Relaxed structures from a DFT study of these cases:
- W on In's site with added H near the interface of amorphous HfO2 on amorphous In3GaZn2O8
- W on In's site near the interface of amorphous HfO2 on amorphous In3GaZn2O8

They can include metastable forms and reference structures, such as a clean host or a free molecule. Learned potentials proposed many of the starting structures, and made any amorphous part.

A periodic cell (Ga10HHf40In29O160WZn20, charge +4), relaxed in r2SCAN:
261
Lattice="11 0 0 0 11 0 0 0 26.6804" pbc="T T T"
O 7.934 0.983 0.001
In 1.712 9.246 0.249
O 4.359 5.768 0.362
O 5.042 0.09 0.551
Ga 0.842 4.105 0.728
O 3.474 8.301 0.746
In 9.678 1.807 0.923
O 10.504 5.406 0.964
Zn 5.072 1.95 1.09
O 0.406 7.799 1.168
O 7.026 5.342 1.438
Zn 6.922 7.424 1.423
O 7.405 9.686 1.485
O 8.861 7.377 1.713
In 9.6 9.436 1.794
In 1.942 0.959 1.874
O 0.601 2.606 1.901
In 4.881 9.562 1.948
O 0.69 10.256 1.891
O 1.929 5.077 1.994
In 3.623 6.577 2.101
Zn 7.197 0.505 2.156
O 3.577 2.19 2.427
Zn 5.888 4.209 2.441
In 8.88 5.266 2.373
Ga 0.706 6.464 2.443
O 9.203 0.461 2.499
O 6.435 2.371 2.526
O 5.374 7.67 2.765
O 3.129 10.448 2.946
O 9.189 3.248 2.954
Zn 3.051 3.851 3.221
O 2.082 7.357 3.363
O 4.584 5.102 3.511
O 5.797 10.788 3.546
O 10.502 5.906 3.735
In 1.515 9.296 3.665
Zn 4.226 0.897 3.838
In 0.084 3.397 3.91
O 10.257 9.165 3.92
Zn 7.698 2.461 3.996
O 0.634 1.316 4.312
O 7.848 5.69 4.272
In 9.896 0.184 4.52
In 5.711 6.709 4.632
In 9.221 7.444 4.611
O 1.898 3.99 4.753
O 7.993 0.775 5.03
O 7.267 8.146 4.988
In 6.622 10.027 5.317
O 3.481 1.389 5.514
O 3.772 7.018 5.697
O 7.121 3.179 5.771
O 1.815 9.53 5.764
O 10.183 3.587 5.878
Ga 7.819 4.859 5.91
In 2.671 5.297 6.107
In 1.525 1.047 6.181
O 6.166 5.622 6.393
O 4.722 9.78 6.4
O 9.964 7.931 6.522
Ga 3.288 8.59 6.504
O 10.6 0.147 6.626
Ga 4.241 0.488 6.933
Zn 5.442 3.599 6.912
In 7.628 1.477 7.04
Zn 0.28 9.251 6.996
O 7.448 10.402 7.235
O 8.973 5.298 7.286
O 5.549 1.645 7.441
O 0.878 5.294 7.437
O 3.751 4.286 7.511
W 10.633 3.949 7.585
O 0.846 2.564 7.855
Ga 9.155 7.071 7.882
O 2.681 0.448 7.954
O 9.164 2.469 8.058
Zn 6.224 6.169 8.198
O 2.719 8.175 8.22
In 10.169 0.529 8.668
O 7.554 7.515 8.697
O 6.34 4.155 8.774
O 0.481 9.82 8.919
Zn 1.472 6.839 9.024
In 6.981 9.602 9.056
O 10.453 7.059 9.217
Zn 2.199 1.929 9.309
O 10.136 4.372 9.416
Zn 5.446 1.336 9.454
O 7.348 1.327 9.614
In 4.306 4.488 9.554
In 2.635 9.857 9.569
O 4.976 10.426 9.582
In 8.034 3.406 9.749
O 8.988 10.045 9.749
O 5.223 6.467 9.853
O 3.999 2.477 9.953
H 0.68 3.707 10.108
O 2.615 5.655 10.172
Ga 10.482 8.82 10.272
O 10.345 1.296 10.576
O 1.256 3.214 10.729
Ga 9.81 5.969 10.7
O 1.331 8.021 10.728
O 2.289 0.582 10.781
O 8.062 5.242 11.038
In 6.973 7.017 11.059
O 6.632 9.041 11.111
In 3.69 7.203 11.163
In 8.432 0.608 11.28
O 9.139 7.665 11.268
O 3.535 9.202 11.525
Ga 5.183 10.088 11.583
Zn 0.694 0.348 11.784
O 8.459 2.75 11.774
In 3.727 1.842 12.014
In 1.958 4.788 12.037
O 10.768 9.659 12.048
In 10.509 2.988 12.133
O 3.905 3.997 12.13
O 10.808 5.22 12.055
O 5.574 0.86 12.169
O 5.33 6.713 12.534
In 1.288 8.334 12.815
Zn 7.943 4.3 12.88
O 8.031 10.652 13.029
O 2.55 6.543 13.11
In 9.076 8.774 13.078
O 10.792 1.272 13.241
Ga 4.852 5.073 13.285
O 2.662 0.955 13.558
O 5.212 9.82 13.628
O 1.056 3.709 13.696
O 6.305 4.08 13.724
O 10.644 7.454 13.825
O 7.683 7.546 13.929
Zn 5.843 7.995 14.008
Hf 6.376 0.376 14.274
O 9.26 4.4 14.288
Hf 10.936 5.551 14.341
Zn 3.409 10.302 14.378
O 2.255 8.721 14.624
Zn 9.788 0.591 14.848
Hf 1.215 1.826 14.783
O 4.268 5.259 15.025
O 5.189 1.891 15.053
O 8.069 0.285 15.447
Hf 3.105 6.964 15.372
O 0.532 10.877 15.412
Zn 8.239 6.724 15.554
O 10.463 2.353 15.681
O 1.448 5.804 15.733
O 4.872 7.954 15.67
Hf 5.817 3.858 15.753
O 9.948 5.89 16.149
O 2.479 2.421 16.203
O 5.796 10.722 16.161
O 7.488 2.729 16.302
O 6.958 5.404 16.34
O 3.079 10.717 16.292
Hf 9.245 3.798 16.414
Hf 1.377 9.661 16.77
Hf 4.346 1.186 16.858
O 7.645 7.936 17.011
O 2.417 7.764 17.193
Hf 5.807 8.907 17.218
O 4.705 3.362 17.33
Hf 7.798 0.889 17.363
O 10.775 8.23 17.367
O 0.128 4.107 17.563
Hf 0.616 6.344 17.612
O 9.502 10.671 17.678
Hf 2.013 3.31 17.92
O 9.231 2.082 18.23
O 8.634 4.636 18.175
O 5.949 1.244 18.317
Hf 7.079 5.992 18.334
O 5.311 7.366 18.428
Hf 9.043 8.788 18.353
O 4.493 9.885 18.527
O 7.226 10.008 18.512
O 1.299 10.632 18.51
O 3.359 1.868 18.663
O 2.176 5.184 18.674
O 0.883 2.123 19.102
Hf 10.485 0.558 19.258
O 5.998 4.791 19.337
Hf 10.047 3.684 19.431
Hf 5.25 2.981 19.455
O 10.693 5.896 19.473
O 8.327 7.172 19.477
Hf 3.682 8.152 19.491
O 1.57 7.747 19.776
O 10.027 9.459 20.003
Hf 5.906 10.698 20.047
Hf 2.51 0.678 20.114
O 6.847 2.411 20.492
Hf 1.548 5.792 20.634
O 4.527 1.036 20.727
O 9.821 1.956 20.698
O 8.719 4.519 20.723
O 3.662 6.509 20.65
O 2.74 9.738 20.798
O 5.081 9.011 20.925
O 0.633 0.194 21.016
O 0.498 3.999 21.008
Hf 9.303 6.365 21.141
O 4.323 3.68 21.156
Hf 0.724 9.076 21.212
O 7.34 10.649 21.381
O 2.305 1.937 21.72
O 0.121 6.984 21.868
Hf 7.499 3.47 21.98
Hf 0.317 2.157 22.08
O 8.034 7.623 22.091
Hf 4.421 5.485 22.246
O 6.437 5.197 22.401
O 2.268 5.635 22.536
Hf 3.905 9.152 22.644
Hf 4.163 2.156 22.662
Hf 8.218 9.53 22.674
O 10.231 9.402 22.806
O 1.969 8.563 22.858
O 4.23 0.05 23.134
O 8.896 5.399 23.09
O 6.208 2.356 23.257
O 8.914 2.62 23.271
O 4.804 7.375 23.29
O 4.046 4.051 23.645
O 0.612 0.681 23.72
O 0.453 3.267 23.811
Hf 7.282 6.59 23.808
Hf 1.362 6.851 23.832
O 7.289 8.648 24.278
O 8.626 10.921 24.281
Hf 9.737 4.216 24.536
O 3.222 1.842 24.57
Hf 7.537 1.72 24.683
Hf 10.526 10.255 24.684
O 10.953 5.905 24.949
O 3.756 9.217 24.877
O 6.154 0.198 24.956
O 5.771 5.812 25.014
O 2.82 6.309 25.07
Hf 1.191 1.916 25.246
Hf 4.147 0.141 25.274
O 0.577 8.493 25.256
O 8.068 3.519 25.495
O 8.416 6.286 25.526
Hf 3.876 4.34 25.612
Hf 4.503 7.395 25.594
Hf 7.31 9.887 26.067
O 10.861 0.586 26.195
O 10.619 3.15 26.207
O 2.197 3.508 26.309
Zn 6.799 4.712 26.307
O 9.307 9.154 26.254
O 5.327 3.191 26.361
Hf 10.051 7.116 26.374
O 2.386 0.303 26.497
O 6.04 8.323 26.579

A periodic cell (Ga10HHf40In29O160WZn20, charge +4), relaxed in HSE06:
261
Lattice="11 0 0 0 11 0 0 0 26.6804" pbc="T T T"
O 5.246 3.427 0.059
In 1.671 9.272 0.271
O 4.332 5.891 0.355
O 5.026 0.058 0.557
Ga 0.794 4.117 0.715
O 3.433 8.362 0.759
In 9.681 1.784 0.909
O 10.428 5.451 0.925
Zn 5.011 1.868 1.143
O 0.289 7.817 1.187
O 7.082 5.464 1.41
O 7.44 9.702 1.468
Zn 6.917 7.533 1.565
In 9.606 9.415 1.826
In 1.894 0.97 1.911
O 0.571 2.623 1.895
O 1.895 5.113 1.933
O 0.678 10.256 1.888
Zn 5.759 4.208 2.025
In 4.788 9.599 2.002
In 3.584 6.629 2.102
Zn 7.19 0.499 2.194
O 8.759 7.481 2.331
In 8.847 5.252 2.433
Ga 0.646 6.45 2.435
O 9.209 0.456 2.475
O 3.522 2.163 2.477
O 6.427 2.366 2.488
O 5.3 7.728 2.813
O 9.167 3.243 2.981
O 3.067 10.464 3.004
Zn 3.053 3.886 3.176
O 2.017 7.359 3.348
O 4.604 5.109 3.357
O 5.751 10.782 3.566
O 10.523 5.782 3.737
In 1.466 9.291 3.684
Zn 4.179 0.903 3.911
In 0.053 3.433 3.931
Zn 7.614 2.499 3.986
O 10.289 9.234 3.99
O 0.621 1.346 4.333
O 7.818 5.659 4.338
In 9.869 0.243 4.497
In 9.113 7.487 4.504
In 5.7 6.616 4.599
O 1.899 4.028 4.707
O 7.95 0.753 5
O 7.157 8.097 5.07
In 6.582 9.998 5.328
O 3.463 1.377 5.605
O 3.734 7.002 5.688
O 7.141 3.152 5.799
O 1.8 9.501 5.771
O 10.227 3.569 5.936
Ga 7.799 4.84 5.959
In 2.485 5.432 6
In 1.516 0.918 6.177
O 6.078 5.534 6.413
O 9.911 7.82 6.448
O 4.698 9.778 6.415
Ga 3.283 8.587 6.516
O 10.575 0.11 6.595
Zn 0.189 9.174 6.909
Ga 4.225 0.459 7.034
In 7.625 1.448 7.017
Zn 5.476 3.571 6.963
O 7.451 10.39 7.231
O 3.629 4.247 7.414
O 8.924 5.217 7.361
O 0.861 5.272 7.445
O 5.551 1.634 7.451
H 3.062 3.471 7.507
W 10.648 3.888 7.643
O 0.913 2.572 7.872
Ga 9.15 7.008 7.863
O 2.627 0.38 7.973
O 9.188 2.4 8.036
Zn 6.209 6.17 8.198
O 2.716 8.106 8.204
In 10.124 0.419 8.619
O 7.551 7.5 8.669
O 6.284 4.136 8.799
O 0.404 9.705 8.839
In 6.97 9.576 9.045
Zn 1.466 6.784 9.068
O 10.422 6.988 9.218
Zn 2.06 1.87 9.43
O 10.123 4.274 9.449
Zn 5.467 1.31 9.514
In 2.56 9.755 9.539
O 5.007 10.402 9.51
O 7.37 1.352 9.63
In 8.031 3.409 9.713
O 3.962 2.441 9.826
In 4.388 4.442 9.793
O 8.959 10.021 9.765
O 5.251 6.428 9.876
O 2.655 5.641 10.188
Ga 10.464 8.78 10.27
O 10.431 1.214 10.479
Ga 9.814 5.928 10.717
O 1.279 8.02 10.711
O 2.277 0.406 10.755
O 8.061 5.229 11.021
In 7.008 7.02 11.047
O 1.639 2.941 11.136
O 6.597 9.021 11.087
In 3.753 7.159 11.205
In 8.496 0.617 11.255
O 9.146 7.641 11.281
O 3.55 9.139 11.46
Ga 5.149 10.098 11.532
O 8.568 2.747 11.696
In 10.654 2.955 11.767
Zn 0.738 0.318 11.872
In 3.549 1.87 11.915
O 4.075 4.076 12.02
O 10.845 5.147 12.027
O 5.429 0.883 12.094
In 2.015 4.759 12.064
O 10.762 9.647 12.062
O 5.419 6.726 12.546
In 1.288 8.29 12.793
Zn 8.04 4.191 12.889
O 8.008 10.674 12.973
O 2.605 6.553 13.069
In 9.094 8.788 13.075
O 10.795 1.403 13.18
Ga 4.967 5.079 13.278
O 2.612 0.973 13.534
O 5.197 9.855 13.602
O 6.382 4.058 13.746
O 1.158 3.845 13.83
O 10.663 7.416 13.78
O 7.72 7.658 14.012
Zn 5.87 8.053 13.995
Hf 6.368 0.396 14.235
Zn 3.378 10.342 14.346
O 9.216 4.51 14.366
Hf 10.954 5.528 14.355
O 2.26 8.722 14.588
Hf 1.206 1.954 14.725
Zn 9.812 0.673 14.805
O 4.312 5.273 14.989
O 5.208 1.901 15.059
O 8.08 0.359 15.39
Hf 3.132 6.989 15.358
O 0.542 10.927 15.391
Zn 8.277 6.719 15.564
O 10.464 2.41 15.663
O 1.479 5.857 15.747
O 4.898 7.967 15.663
Hf 5.84 3.867 15.76
O 5.844 10.736 16.149
O 2.486 2.381 16.209
O 10.001 5.915 16.197
O 7.498 2.755 16.336
O 3.122 10.697 16.283
Hf 9.252 3.833 16.438
O 6.984 5.408 16.364
Hf 1.387 9.705 16.729
Hf 4.358 1.191 16.845
O 7.659 7.928 17.041
O 2.445 7.796 17.181
Hf 5.827 8.919 17.208
Hf 7.812 0.898 17.328
O 4.708 3.362 17.324
O 10.8 8.258 17.37
O 0.152 4.11 17.575
Hf 0.647 6.376 17.601
O 9.506 10.678 17.665
Hf 2.03 3.307 17.905
O 9.26 2.081 18.221
O 8.656 4.646 18.208
O 5.967 1.251 18.31
Hf 7.098 6.005 18.344
Hf 9.062 8.797 18.346
O 5.333 7.376 18.425
O 4.524 9.887 18.529
O 7.244 10.018 18.502
O 1.316 10.654 18.49
O 3.385 1.881 18.668
O 2.203 5.179 18.673
O 0.915 2.13 19.11
Hf 10.508 0.564 19.234
O 6.01 4.787 19.326
Hf 5.265 2.979 19.446
Hf 10.077 3.679 19.429
O 10.727 5.894 19.484
O 8.365 7.177 19.485
Hf 3.707 8.152 19.476
O 1.595 7.741 19.765
O 10.055 9.476 19.994
Hf 5.928 10.707 20.029
Hf 2.533 0.683 20.102
O 6.86 2.412 20.491
Hf 1.577 5.784 20.608
O 4.546 1.035 20.726
O 9.856 1.948 20.687
O 8.757 4.508 20.744
O 3.683 6.522 20.664
O 2.761 9.738 20.78
O 5.103 9.021 20.915
O 0.665 0.197 21.002
O 0.524 3.993 21.01
Hf 9.341 6.355 21.128
O 4.366 3.675 21.181
Hf 0.752 9.079 21.185
O 7.356 10.638 21.375
O 2.34 1.932 21.724
O 0.16 6.981 21.865
Hf 7.502 3.474 21.969
Hf 0.353 2.151 22.056
O 8.071 7.617 22.085
Hf 4.438 5.476 22.253
O 6.455 5.208 22.395
O 2.298 5.597 22.519
Hf 3.939 9.157 22.622
Hf 4.188 2.154 22.675
Hf 8.245 9.523 22.652
O 2.005 8.559 22.833
O 10.261 9.399 22.798
O 4.245 0.051 23.143
O 8.904 5.402 23.097
O 8.934 2.614 23.25
O 6.235 2.346 23.261
O 4.838 7.383 23.279
O 0.649 0.669 23.725
O 4.102 4.048 23.691
O 0.462 3.238 23.805
Hf 7.288 6.605 23.775
Hf 1.421 6.845 23.772
O 7.302 8.656 24.258
O 8.656 10.897 24.265
Hf 9.748 4.183 24.495
O 3.259 1.84 24.605
Hf 7.581 1.692 24.654
Hf 10.556 10.255 24.663
O 10.999 5.892 24.873
O 3.763 9.212 24.857
O 6.164 0.211 24.98
O 5.795 5.839 25.019
O 2.864 6.306 25.037
Hf 4.151 0.119 25.278
Hf 1.216 1.917 25.25
O 0.61 8.484 25.25
O 8.044 3.52 25.44
O 8.455 6.318 25.514
Hf 3.862 4.418 25.646
Hf 4.54 7.434 25.602
Hf 7.338 9.878 26.066
O 10.873 0.582 26.178
O 10.599 3.15 26.199
O 2.165 3.559 26.276
Zn 6.937 4.848 26.269
Hf 10.145 7.095 26.25
O 9.321 9.095 26.27
O 2.386 0.311 26.518
O 7.973 0.979 26.634
O 6.072 8.327 26.594

A periodic cell (Ga10HHf40In29O160WZn20, charge +3, net moment 1 μB), relaxed in HSE06:
261
Lattice="11 0 0 0 11 0 0 0 26.6804" pbc="T T T"
O 5.25 3.415 0.049
O 4.335 5.886 0.345
In 1.67 9.274 0.285
O 5.029 0.048 0.548
Ga 0.796 4.12 0.713
O 3.44 8.358 0.737
In 9.677 1.794 0.925
O 10.428 5.456 0.908
Zn 5.026 1.858 1.147
O 0.273 7.828 1.178
O 7.086 5.461 1.403
O 7.443 9.709 1.469
Zn 6.914 7.532 1.573
In 9.612 9.414 1.836
In 1.895 0.978 1.915
O 0.573 2.624 1.885
O 1.894 5.111 1.928
O 0.684 10.262 1.899
Zn 5.775 4.194 2.024
In 4.787 9.594 2.001
In 3.593 6.617 2.096
Zn 7.199 0.483 2.247
O 8.751 7.483 2.332
In 8.849 5.26 2.433
Ga 0.655 6.461 2.424
O 9.217 0.454 2.483
O 3.53 2.168 2.471
O 6.441 2.357 2.492
O 5.298 7.723 2.809
O 9.172 3.245 2.955
O 3.071 10.465 2.989
Zn 3.065 3.886 3.208
O 4.622 5.099 3.335
O 2.03 7.381 3.296
O 5.747 10.776 3.571
O 10.53 5.791 3.717
In 1.48 9.296 3.711
Zn 4.17 0.897 3.91
In 0.056 3.468 3.934
Zn 7.633 2.503 3.995
O 10.289 9.229 3.983
O 7.829 5.646 4.347
O 0.61 1.393 4.351
In 9.891 0.24 4.514
In 9.106 7.486 4.515
In 5.676 6.6 4.615
O 1.907 4.039 4.718
O 7.959 0.742 4.997
O 7.14 8.084 5.053
In 6.584 9.987 5.336
O 3.441 1.376 5.588
O 3.736 6.948 5.686
O 7.152 3.138 5.806
O 1.81 9.385 5.77
O 10.209 3.681 5.911
Ga 7.801 4.832 5.973
In 2.444 5.406 6.102
In 1.478 1.123 6.251
O 6.068 5.507 6.413
O 4.698 9.749 6.393
O 9.874 7.85 6.453
Ga 3.295 8.533 6.526
O 10.609 0.097 6.579
Zn 0.216 9.166 6.896
Ga 4.196 0.426 6.993
In 7.626 1.431 7.028
Zn 5.465 3.541 6.966
O 7.455 10.374 7.229
O 5.539 1.593 7.419
O 8.854 5.237 7.418
O 3.647 4.212 7.475
O 0.916 5.38 7.512
H 3.018 3.487 7.606
W 10.586 3.897 7.643
O 1.012 2.575 7.847
Ga 9.138 7.019 7.871
O 2.633 0.337 7.959
O 9.214 2.352 8.033
Zn 6.214 6.145 8.199
O 2.765 8.08 8.236
In 10.15 0.408 8.608
O 7.528 7.504 8.68
O 6.277 4.113 8.802
O 0.406 9.684 8.838
Zn 1.452 6.713 9.006
In 6.973 9.569 9.051
O 10.388 6.997 9.237
Zn 2.055 1.878 9.411
Zn 5.455 1.299 9.471
O 10.1 4.251 9.534
In 2.547 9.743 9.53
O 5.021 10.39 9.531
O 7.359 1.348 9.61
In 8.03 3.41 9.709
O 3.967 2.424 9.84
In 4.378 4.432 9.791
O 8.963 10.011 9.76
O 5.25 6.415 9.877
O 2.657 5.626 10.213
Ga 10.467 8.752 10.264
O 10.423 1.193 10.479
O 2.272 0.404 10.743
Ga 9.807 5.902 10.719
O 1.288 7.989 10.704
In 7.003 7.018 11.04
O 8.04 5.222 11.052
O 6.608 9.023 11.112
In 8.482 0.605 11.234
O 1.644 2.936 11.153
In 3.736 7.165 11.178
O 9.141 7.626 11.3
O 3.545 9.142 11.478
Ga 5.15 10.095 11.53
O 8.546 2.727 11.7
In 10.635 2.964 11.681
Zn 0.73 0.324 11.861
In 3.55 1.861 11.907
O 4.075 4.063 12.033
O 5.435 0.874 12.124
In 2.016 4.756 12.08
O 10.841 5.146 12.061
O 10.769 9.642 12.058
O 5.406 6.73 12.543
In 1.292 8.287 12.785
Zn 8.044 4.186 12.888
O 8.021 10.681 12.976
O 2.603 6.557 13.094
In 9.096 8.785 13.07
O 10.808 1.443 13.162
Ga 4.966 5.082 13.274
O 2.619 0.977 13.539
O 5.197 9.852 13.617
O 6.386 4.069 13.756
O 10.669 7.426 13.796
O 1.193 3.874 13.87
O 7.72 7.681 14.037
Zn 5.866 8.047 13.987
Hf 6.367 0.398 14.219
Zn 3.375 10.342 14.337
O 9.206 4.529 14.379
Hf 10.956 5.533 14.355
O 2.248 8.73 14.601
Hf 1.207 1.978 14.704
Zn 9.811 0.695 14.764
O 4.313 5.276 14.99
O 5.213 1.905 15.064
Hf 3.131 6.988 15.349
O 8.083 0.385 15.379
O 0.532 10.935 15.383
Zn 8.282 6.715 15.563
O 10.464 2.42 15.657
O 4.895 7.967 15.663
Hf 5.838 3.873 15.758
O 1.479 5.871 15.763
O 2.485 2.374 16.21
O 10.004 5.92 16.21
O 5.857 10.742 16.154
O 7.498 2.768 16.346
O 3.127 10.697 16.28
Hf 9.256 3.839 16.436
O 6.977 5.418 16.37
Hf 1.386 9.714 16.706
Hf 4.358 1.194 16.839
O 7.658 7.928 17.046
O 2.456 7.803 17.196
Hf 5.827 8.921 17.2
Hf 7.809 0.9 17.316
O 4.701 3.369 17.325
O 10.802 8.265 17.368
O 0.153 4.11 17.579
Hf 0.652 6.388 17.606
O 9.501 10.679 17.661
Hf 2.032 3.308 17.899
O 9.264 2.08 18.219
O 8.654 4.647 18.211
O 5.967 1.256 18.309
Hf 7.097 6.008 18.344
Hf 9.06 8.8 18.341
O 5.331 7.38 18.423
O 4.522 9.89 18.523
O 7.243 10.019 18.502
O 1.314 10.659 18.48
O 3.385 1.883 18.666
O 2.205 5.179 18.678
O 0.918 2.131 19.111
Hf 10.509 0.565 19.225
O 6.006 4.792 19.327
Hf 5.263 2.982 19.441
Hf 10.076 3.679 19.426
O 10.724 5.891 19.488
O 8.367 7.179 19.486
Hf 3.691 8.152 19.451
O 1.58 7.738 19.758
O 10.052 9.479 19.992
Hf 5.927 10.707 20.022
Hf 2.531 0.683 20.094
O 6.857 2.42 20.491
Hf 1.573 5.783 20.607
O 4.546 1.037 20.721
O 9.857 1.946 20.684
O 8.758 4.508 20.745
O 3.676 6.535 20.661
O 2.757 9.734 20.766
O 5.101 9.024 20.905
O 0.665 0.196 20.997
O 0.522 3.992 21.012
Hf 9.34 6.355 21.127
O 4.358 3.678 21.175
Hf 0.748 9.08 21.181
O 7.351 10.641 21.375
O 2.339 1.93 21.72
O 0.158 6.983 21.865
Hf 7.501 3.478 21.969
Hf 0.353 2.149 22.053
O 8.072 7.622 22.083
Hf 4.435 5.479 22.245
O 6.452 5.212 22.387
O 2.297 5.6 22.517
Hf 3.943 9.156 22.609
Hf 4.187 2.155 22.669
Hf 8.245 9.528 22.65
O 2.007 8.562 22.825
O 10.263 9.401 22.797
O 4.244 0.051 23.134
O 8.897 5.403 23.095
O 8.936 2.615 23.245
O 6.233 2.349 23.258
O 4.845 7.383 23.268
O 0.646 0.671 23.724
O 4.102 4.05 23.684
O 0.463 3.238 23.801
Hf 7.283 6.612 23.77
Hf 1.423 6.852 23.771
O 7.298 8.664 24.252
O 8.658 10.903 24.257
Hf 9.751 4.184 24.49
O 3.259 1.84 24.598
Hf 7.583 1.694 24.654
Hf 10.554 10.258 24.668
O 3.773 9.212 24.843
O 10.995 5.898 24.862
O 6.164 0.217 24.975
O 5.793 5.839 25.013
O 2.867 6.309 25.03
O 0.613 8.488 25.249
Hf 4.15 0.119 25.273
Hf 1.214 1.917 25.252
O 8.043 3.528 25.43
O 8.45 6.329 25.507
Hf 3.868 4.415 25.641
Hf 4.54 7.437 25.602
Hf 7.337 9.888 26.072
O 10.872 0.584 26.18
O 10.597 3.151 26.193
Hf 10.141 7.1 26.242
O 2.164 3.565 26.265
Zn 6.939 4.854 26.264
O 9.318 9.101 26.262
O 2.387 0.312 26.512
O 7.982 0.985 26.622
O 6.079 8.324 26.592
